Relaxed structures from a DFT study of interstitial Cu at the Ga core of the 30° Shockley partial in GaAs (F-43m)

They can include metastable forms and reference structures, such as a clean host or a free molecule. Learned potentials proposed many of the starting structures, and made any amorphous part.

The defect in the dipole's cell (As288CuGa288, charge +1), relaxed in r2SCAN:
577
Lattice="21.4436 -19.6645 0.9696 20.3312 19.6645 -0.8532 0 0 16.0337" pbc="T T T"
As 12.496 9.403 -0.361
Ga 28.722 10.225 -0.286
As 17.196 6.132 -0.184
As 24.15 6.124 -0.153
Ga 19.516 6.941 -0.152
Ga 26.455 6.938 -0.205
As 19.489 9.394 -0.164
As 26.426 9.388 -0.209
Ga 14.832 10.207 -0.233
Ga 21.806 10.207 -0.158
As 14.862 12.67 -0.205
Ga 17.26 3.681 -0.119
Ga 24.214 3.673 -0.1
As 21.807 12.662 -0.122
Ga 17.195 13.486 -0.131
Ga 24.116 13.477 -0.15
As 24.139 15.931 -0.075
Ga 22.023 0.401 0.044
As 17.256 15.944 -0.044
Ga 19.589 16.78 -0.019
As 12.97 -0.457 0.142
Ga 15.214 0.413 0.053
Ga 26.84 -2.855 0.22
As 31.607 -3.603 0.349
Ga 12.987 -2.918 0.288
As 29.292 -6.936 0.401
Ga 10.73 -6.305 0.47
Ga 31.64 -6.134 0.511
As 10.758 -3.896 0.477
As 8.392 -7.007 0.596
Ga 6.101 -2.901 0.72
Ga 34.138 -2.853 0.854
As 6.141 -0.427 0.86
Ga 3.904 0.443 0.967
As 41.224 -0.421 1.101
Cu 32.145 -1.339 1.163
Ga 38.938 0.422 1.162
As 4.221 2.885 1.204
As 34.295 -0.347 1.282
Ga 6.583 3.685 1.268
As 6.637 6.143 1.37
Ga 34.502 3.752 1.501
As 34.531 6.193 1.535
Ga 8.982 6.924 1.557
Ga 11.33 10.236 1.62
As 11.427 2.808 1.682
As 32.191 3.026 1.664
As 13.69 6.129 1.721
Ga 29.906 7 1.672
As 29.891 9.437 1.694
As 9.583 -0.623 1.764
Ga 13.743 3.672 1.797
Ga 27.673 3.681 1.849
As 27.622 6.136 1.791
Ga 16.018 6.942 1.805
As 16.003 9.399 1.785
As 22.961 9.389 1.842
Ga 18.328 10.211 1.838
Ga 25.27 10.202 1.804
As 25.263 12.653 1.835
As 29.998 -0.422 1.942
As 18.432 2.857 1.909
As 25.379 2.858 1.909
Ga 20.743 3.672 1.919
As 20.679 6.124 1.861
Ga 22.99 6.937 1.852
As 18.343 12.668 1.876
Ga 20.663 13.487 1.893
As 23.219 -0.42 2.048
Ga 25.515 0.408 2.007
As 20.713 15.943 1.978
Ga 23.029 16.775 1.958
As 16.277 -0.416 2.113
Ga 11.766 0.395 2.075
Ga 18.574 0.409 2.068
As 18.731 -16.782 2.208
Ga 21.047 -15.955 2.176
As 21.04 -3.685 2.19
Ga 16.408 -2.868 2.216
Ga 23.349 -2.87 2.192
As 21.107 -13.501 2.251
Ga 16.503 -12.664 2.311
Ga 23.428 -12.686 2.262
As 16.503 -10.216 2.335
As 23.447 -10.23 2.289
Ga 18.813 -9.404 2.291
Ga 25.771 -9.422 2.333
As 18.789 -6.952 2.274
As 25.759 -6.965 2.306
Ga 21.1 -6.138 2.257
As 14.116 -3.704 2.307
As 28.004 -3.7 2.279
Ga 30.317 -2.904 2.342
Ga 14.156 -6.157 2.352
Ga 28.083 -6.156 2.382
Ga 9.557 -3.011 2.408
As 30.448 -10.262 2.485
Ga 11.876 -9.439 2.467
As 11.862 -6.998 2.496
Ga 32.157 0.751 2.488
As 32.804 -6.946 2.556
Ga 7.234 -6.201 2.615
As 7.251 -3.757 2.67
Ga 7.495 0.413 2.746
Ga 35.15 -6.172 2.764
As 35.216 -3.713 2.873
Ga 37.567 -2.886 2.945
As 2.834 -0.425 2.976
Ga 0.553 0.423 3.037
As 37.787 -0.429 3.15
Ga 35.523 0.411 3.328
As 7.797 2.826 3.26
As 35.621 2.885 3.473
Ga 10.17 3.584 3.609
As 10.164 6.069 3.595
Ga 33.383 6.995 3.561
Ga 31.085 3.865 3.694
As 31.051 6.274 3.682
Ga 12.493 6.924 3.7
As 12.496 9.4 3.653
Ga 28.736 10.225 3.719
As 14.927 2.853 3.845
As 28.848 2.867 3.84
As 17.19 6.124 3.826
Ga 26.462 6.95 3.8
As 19.49 9.393 3.844
As 26.432 9.4 3.797
Ga 14.83 10.211 3.779
As 14.854 12.674 3.814
As 21.916 2.854 3.932
Ga 17.252 3.671 3.893
Ga 24.216 3.674 3.908
As 24.158 6.126 3.853
Ga 19.511 6.938 3.858
Ga 21.808 10.21 3.85
As 21.818 12.667 3.885
Ga 17.185 13.486 3.883
Ga 24.132 13.487 3.857
As 24.183 15.946 3.93
Ga 22.058 0.404 4.041
Ga 28.922 0.395 4.033
As 17.243 15.943 3.98
Ga 19.571 16.775 3.997
As 19.766 -0.417 4.062
As 26.638 -0.422 4.05
Ga 15.056 0.409 4.087
As 22.186 -16.781 4.174
Ga 17.593 -15.952 4.235
Ga 24.516 -15.953 4.185
As 17.576 -3.689 4.217
As 24.523 -3.693 4.221
Ga 19.876 -2.868 4.185
As 12.732 -0.436 4.198
As 17.643 -13.497 4.3
As 24.584 -13.498 4.269
Ga 19.954 -12.679 4.265
Ga 26.917 -12.689 4.333
As 19.966 -10.224 4.292
Ga 22.282 -9.411 4.29
As 15.328 -6.962 4.341
As 22.264 -6.956 4.271
Ga 17.631 -6.141 4.279
Ga 24.583 -6.147 4.296
Ga 12.94 -2.885 4.299
Ga 26.836 -2.867 4.262
As 13.051 -10.237 4.438
As 26.948 -10.227 4.352
Ga 15.351 -9.409 4.351
As 29.292 -6.942 4.413
As 31.649 -3.603 4.405
Ga 29.282 -9.417 4.463
Ga 10.671 -6.141 4.487
Ga 31.622 -6.087 4.515
As 10.637 -3.662 4.5
As 8.384 -6.992 4.604
Ga 6.171 -2.902 4.722
As 6.417 -0.439 4.817
Ga 34.03 -2.853 4.859
Ga 4.092 0.417 4.938
Ga 32.251 0.667 4.956
As 41.157 -0.424 5.129
Ga 38.874 0.42 5.206
As 4.25 2.873 5.203
As 34.366 -0.437 5.303
Ga 6.598 3.675 5.261
As 6.647 6.136 5.366
Ga 34.515 3.773 5.5
As 34.536 6.207 5.549
Ga 8.987 6.925 5.559
Ga 11.327 10.247 5.628
As 11.385 2.784 5.714
As 32.228 3.004 5.652
As 13.678 6.111 5.735
Ga 29.9 7.012 5.713
As 29.889 9.446 5.715
Ga 13.723 3.647 5.815
Ga 27.666 3.688 5.829
As 27.617 6.141 5.798
Ga 16.01 6.932 5.814
As 15.999 9.391 5.793
As 22.96 9.387 5.85
Ga 18.326 10.206 5.845
Ga 25.269 10.198 5.813
As 25.258 12.647 5.849
As 18.438 2.857 5.915
As 25.374 2.857 5.917
Ga 20.747 3.672 5.925
As 20.681 6.123 5.867
Ga 22.992 6.936 5.857
As 18.345 12.663 5.88
Ga 20.666 13.485 5.897
As 30.244 -0.362 5.978
Ga 18.592 0.408 6.04
Ga 25.481 0.405 6.042
As 20.722 15.942 5.977
Ga 23.037 16.781 5.952
As 16.302 -0.421 6.059
As 23.193 -0.423 6.071
As 18.721 -16.783 6.225
Ga 21.038 -15.952 6.189
As 21.035 -3.687 6.205
Ga 16.409 -2.872 6.209
Ga 23.343 -2.872 6.205
As 21.103 -13.498 6.262
Ga 16.509 -12.659 6.321
Ga 23.423 -12.676 6.272
As 16.505 -10.212 6.349
As 23.45 -10.221 6.298
Ga 18.814 -9.402 6.303
Ga 25.776 -9.41 6.344
As 18.787 -6.951 6.288
As 25.772 -6.95 6.315
Ga 14.161 -6.16 6.346
Ga 21.097 -6.139 6.27
As 14.118 -3.709 6.285
As 28.069 -3.664 6.29
Ga 30.395 -2.804 6.33
Ga 11.626 0.383 6.272
Ga 11.877 -9.441 6.442
As 11.865 -7.002 6.437
Ga 28.098 -6.128 6.388
As 30.45 -10.263 6.492
As 32.79 -6.941 6.554
Ga 7.228 -6.213 6.633
Ga 9.524 -3.009 6.625
As 7.226 -3.774 6.715
Ga 35.13 -6.153 6.779
As 35.174 -3.692 6.878
As 2.873 -0.417 6.914
Ga 7.352 0.434 6.947
Ga 37.529 -2.877 6.959
Ga 0.585 0.423 6.993
As 37.708 -0.417 7.201
As 9.517 -0.616 7.255
As 7.759 2.853 7.289
Ga 35.421 0.453 7.354
As 35.604 2.908 7.488
Ga 10.149 3.601 7.631
As 10.155 6.081 7.606
Ga 33.371 7.004 7.573
Ga 31.077 3.745 7.69
As 31.068 6.192 7.682
Ga 12.489 6.93 7.709
As 12.495 9.404 7.658
Ga 28.721 10.227 7.731
As 28.81 2.891 7.841
As 17.196 6.131 7.833
Ga 26.455 6.939 7.811
As 26.426 9.389 7.807
Ga 14.83 10.211 7.784
As 14.857 12.674 7.812
Ga 28.983 0.45 7.93
As 14.948 2.852 7.851
As 21.912 2.852 7.943
Ga 17.26 3.681 7.898
Ga 24.215 3.672 7.917
As 24.15 6.123 7.863
Ga 19.516 6.941 7.865
As 19.49 9.394 7.853
Ga 21.806 10.207 7.859
As 21.807 12.661 7.894
Ga 17.189 13.487 7.885
Ga 24.117 13.477 7.866
As 24.14 15.931 7.941
As 26.691 -0.41 8.031
As 17.252 15.943 7.97
Ga 19.585 16.779 7.997
As 19.723 -0.415 8.079
Ga 15.214 0.413 8.069
Ga 22.023 0.401 8.058
As 22.195 -16.782 8.173
Ga 24.524 -15.955 8.183
As 17.558 -3.685 8.228
As 24.535 -3.685 8.224
Ga 19.861 -2.866 8.193
As 12.969 -0.457 8.158
Ga 17.585 -15.952 8.25
As 17.641 -13.497 8.312
As 24.588 -13.5 8.269
Ga 19.953 -12.679 8.276
Ga 26.923 -12.697 8.334
As 19.97 -10.224 8.302
Ga 22.285 -9.408 8.3
As 22.27 -6.954 8.279
Ga 17.618 -6.138 8.29
Ga 24.588 -6.14 8.302
Ga 12.987 -2.918 8.304
Ga 26.852 -2.858 8.253
As 13.028 -10.214 8.449
As 26.95 -10.233 8.358
Ga 15.338 -9.407 8.362
As 15.312 -6.957 8.352
As 29.292 -6.94 8.419
As 31.643 -3.591 8.414
Ga 29.282 -9.416 8.468
Ga 10.73 -6.305 8.487
Ga 31.619 -6.074 8.516
As 10.758 -3.896 8.493
As 8.392 -7.006 8.613
Ga 6.103 -2.901 8.737
Ga 33.999 -2.808 8.877
As 6.142 -0.427 8.876
Ga 3.906 0.443 8.982
As 41.226 -0.423 9.115
Ga 38.939 0.415 9.176
As 4.222 2.885 9.221
As 34.159 -0.365 9.299
Ga 6.583 3.686 9.284
As 6.637 6.143 9.386
Ga 34.489 3.755 9.527
As 34.527 6.195 9.555
Ga 8.982 6.926 9.574
Ga 11.327 10.249 9.635
As 11.428 2.808 9.7
As 32.19 3 9.695
As 13.69 6.129 9.738
Ga 29.904 7.004 9.692
As 29.89 9.44 9.712
As 9.583 -0.622 9.781
Ga 13.743 3.673 9.814
As 27.62 6.139 9.807
Ga 16.018 6.943 9.822
As 16.003 9.399 9.8
Ga 25.27 10.203 9.82
As 18.432 2.857 9.926
As 25.378 2.858 9.925
Ga 20.743 3.672 9.935
Ga 27.672 3.685 9.867
As 20.679 6.124 9.877
Ga 22.991 6.937 9.868
As 22.961 9.389 9.859
Ga 18.328 10.211 9.854
As 18.343 12.668 9.89
As 25.264 12.653 9.852
Ga 20.663 13.486 9.909
As 30.04 -0.407 9.973
Ga 25.509 0.407 10.022
As 20.714 15.942 9.991
Ga 23.03 16.774 9.974
As 16.277 -0.415 10.129
As 23.213 -0.42 10.062
Ga 11.767 0.395 10.092
Ga 18.574 0.409 10.084
As 18.733 -16.787 10.226
Ga 21.046 -15.955 10.193
As 21.037 -3.686 10.205
Ga 16.407 -2.867 10.233
Ga 23.345 -2.87 10.204
As 21.108 -13.501 10.268
Ga 16.5 -12.664 10.33
Ga 23.428 -12.684 10.279
As 23.449 -10.228 10.306
Ga 18.812 -9.404 10.308
Ga 25.773 -9.416 10.35
As 18.788 -6.952 10.291
As 25.764 -6.959 10.323
Ga 21.099 -6.138 10.274
As 14.116 -3.703 10.324
As 28.044 -3.681 10.298
Ga 30.361 -2.822 10.329
As 16.503 -10.216 10.352
Ga 14.156 -6.156 10.369
Ga 28.087 -6.137 10.393
Ga 9.557 -3.01 10.425
Ga 32.165 0.66 10.386
As 30.449 -10.261 10.501
Ga 11.875 -9.436 10.485
As 11.861 -6.995 10.513
As 32.793 -6.938 10.554
Ga 7.234 -6.2 10.632
As 7.252 -3.756 10.687
Ga 35.135 -6.154 10.773
Ga 7.495 0.413 10.763
As 35.192 -3.694 10.857
Ga 37.55 -2.888 10.953
As 2.838 -0.425 10.991
Ga 0.557 0.422 11.049
As 37.792 -0.434 11.161
Ga 35.511 0.372 11.255
As 7.797 2.827 11.277
As 35.618 2.859 11.477
Ga 10.171 3.584 11.626
As 10.164 6.07 11.611
Ga 33.378 6.995 11.578
Ga 31.08 3.854 11.706
As 31.049 6.267 11.697
Ga 12.493 6.927 11.716
As 12.496 9.403 11.665
Ga 28.735 10.227 11.737
As 17.19 6.125 11.842
Ga 26.461 6.952 11.816
As 26.431 9.402 11.814
Ga 14.829 10.214 11.792
As 14.852 12.678 11.818
As 14.927 2.853 11.862
As 21.914 2.854 11.949
As 28.838 2.867 11.856
Ga 17.253 3.671 11.91
Ga 24.214 3.674 11.922
As 24.157 6.127 11.87
Ga 19.512 6.938 11.874
As 19.491 9.393 11.861
Ga 21.808 10.21 11.867
As 21.818 12.667 11.901
Ga 17.185 13.485 11.897
Ga 24.132 13.487 11.874
As 24.182 15.946 11.947
Ga 28.901 0.39 11.988
As 17.243 15.941 11.984
Ga 19.572 16.776 12.009
As 19.763 -0.418 12.079
As 26.62 -0.42 12.069
Ga 15.057 0.409 12.104
Ga 22.055 0.404 12.056
As 22.188 -16.781 12.189
Ga 17.581 -15.959 12.247
Ga 24.517 -15.952 12.201
As 17.575 -3.69 12.234
As 24.517 -3.694 12.231
Ga 19.875 -2.869 12.2
As 12.733 -0.436 12.215
As 17.641 -13.502 12.315
As 24.585 -13.497 12.286
Ga 19.952 -12.682 12.281
Ga 26.917 -12.687 12.349
As 19.965 -10.226 12.309
Ga 22.281 -9.411 12.306
As 22.263 -6.957 12.287
Ga 17.63 -6.141 12.296
Ga 24.582 -6.147 12.31
Ga 12.94 -2.884 12.317
Ga 26.827 -2.865 12.256
As 26.95 -10.225 12.368
Ga 15.35 -9.409 12.368
As 15.327 -6.962 12.358
As 29.295 -6.937 12.423
As 31.65 -3.585 12.407
As 13.05 -10.236 12.455
Ga 29.283 -9.412 12.476
Ga 10.671 -6.14 12.505
Ga 31.621 -6.069 12.512
As 10.637 -3.662 12.518
As 8.384 -6.991 12.622
Ga 6.171 -2.902 12.739
As 6.417 -0.438 12.834
Ga 34.027 -2.842 12.855
Ga 32.249 0.659 12.869
Ga 4.092 0.417 12.955
As 41.164 -0.425 13.141
Ga 38.883 0.42 13.207
As 4.25 2.873 13.219
As 34.368 -0.432 13.278
Ga 6.598 3.675 13.278
As 6.648 6.137 13.382
Ga 34.512 3.762 13.497
As 34.536 6.199 13.56
Ga 8.988 6.925 13.575
Ga 11.329 10.247 13.642
As 11.386 2.784 13.731
As 32.229 2.979 13.651
Ga 29.901 7.01 13.726
As 29.889 9.445 13.732
Ga 13.723 3.648 13.832
Ga 27.66 3.692 13.837
As 13.678 6.112 13.751
As 27.615 6.144 13.814
Ga 16.01 6.933 13.83
As 15.999 9.392 13.806
Ga 25.269 10.198 13.831
As 18.438 2.857 13.932
As 25.37 2.858 13.933
Ga 20.747 3.672 13.942
As 20.681 6.123 13.885
Ga 22.992 6.936 13.874
As 22.96 9.387 13.867
Ga 18.327 10.206 13.862
As 25.257 12.647 13.867
As 18.345 12.663 13.895
Ga 20.666 13.486 13.913
As 30.236 -0.35 13.956
As 20.72 15.943 13.991
Ga 23.037 16.781 13.968
As 16.302 -0.421 14.077
As 23.186 -0.423 14.089
Ga 18.593 0.408 14.057
Ga 25.471 0.407 14.055
As 18.722 -16.783 14.235
Ga 21.038 -15.952 14.203
As 21.034 -3.688 14.22
Ga 16.41 -2.873 14.227
Ga 23.341 -2.872 14.217
As 21.104 -13.498 14.278
Ga 16.507 -12.662 14.334
Ga 23.424 -12.677 14.288
As 23.45 -10.222 14.315
Ga 18.813 -9.403 14.319
As 18.786 -6.952 14.305
As 25.771 -6.952 14.331
Ga 21.097 -6.14 14.286
As 14.119 -3.709 14.302
As 28.044 -3.666 14.29
Ga 30.351 -2.786 14.296
Ga 11.626 0.383 14.289
As 16.504 -10.214 14.364
Ga 25.776 -9.411 14.36
Ga 14.161 -6.161 14.363
Ga 28.097 -6.127 14.394
As 30.451 -10.261 14.506
Ga 11.876 -9.442 14.459
As 11.865 -7.002 14.454
As 32.796 -6.934 14.555
Ga 9.524 -3.009 14.642
Ga 7.228 -6.213 14.651
As 7.226 -3.773 14.733
Ga 35.14 -6.166 14.791
As 35.197 -3.702 14.858
As 2.872 -0.416 14.932
Ga 37.551 -2.877 14.968
Ga 0.584 0.424 15.009
Ga 7.351 0.434 14.964
As 37.732 -0.418 15.208
As 9.516 -0.616 15.272
Ga 35.452 0.455 15.287
As 7.759 2.853 15.305
As 35.608 2.907 15.49
Ga 10.149 3.601 15.648
As 10.155 6.081 15.622
Ga 33.373 6.998 15.583
Ga 31.075 3.737 15.674
As 31.07 6.186 15.694
Ga 12.489 6.928 15.725
Ga 28.975 0.458 15.896
As 14.948 2.852 15.868
As 28.806 2.897 15.851
As 26.688 -0.407 16.044
As 21.911 2.852 15.961
As 19.723 -0.416 16.098
As 22.194 -16.782 16.189
Ga 24.524 -15.955 16.199
As 17.559 -3.685 16.245
As 24.529 -3.687 16.24
Ga 19.863 -2.866 16.211
Ga 17.588 -15.951 16.26
As 17.642 -13.496 16.326
As 24.589 -13.5 16.285
Ga 19.954 -12.679 16.291
As 19.969 -10.224 16.318
Ga 22.285 -9.409 16.316
As 22.269 -6.954 16.295
Ga 17.618 -6.138 16.307
Ga 24.588 -6.142 16.318
Ga 26.924 -12.697 16.351
As 26.951 -10.232 16.375
Ga 15.338 -9.409 16.377
As 15.312 -6.958 16.369
As 13.029 -10.219 16.464
Ga 29.285 -9.418 16.484
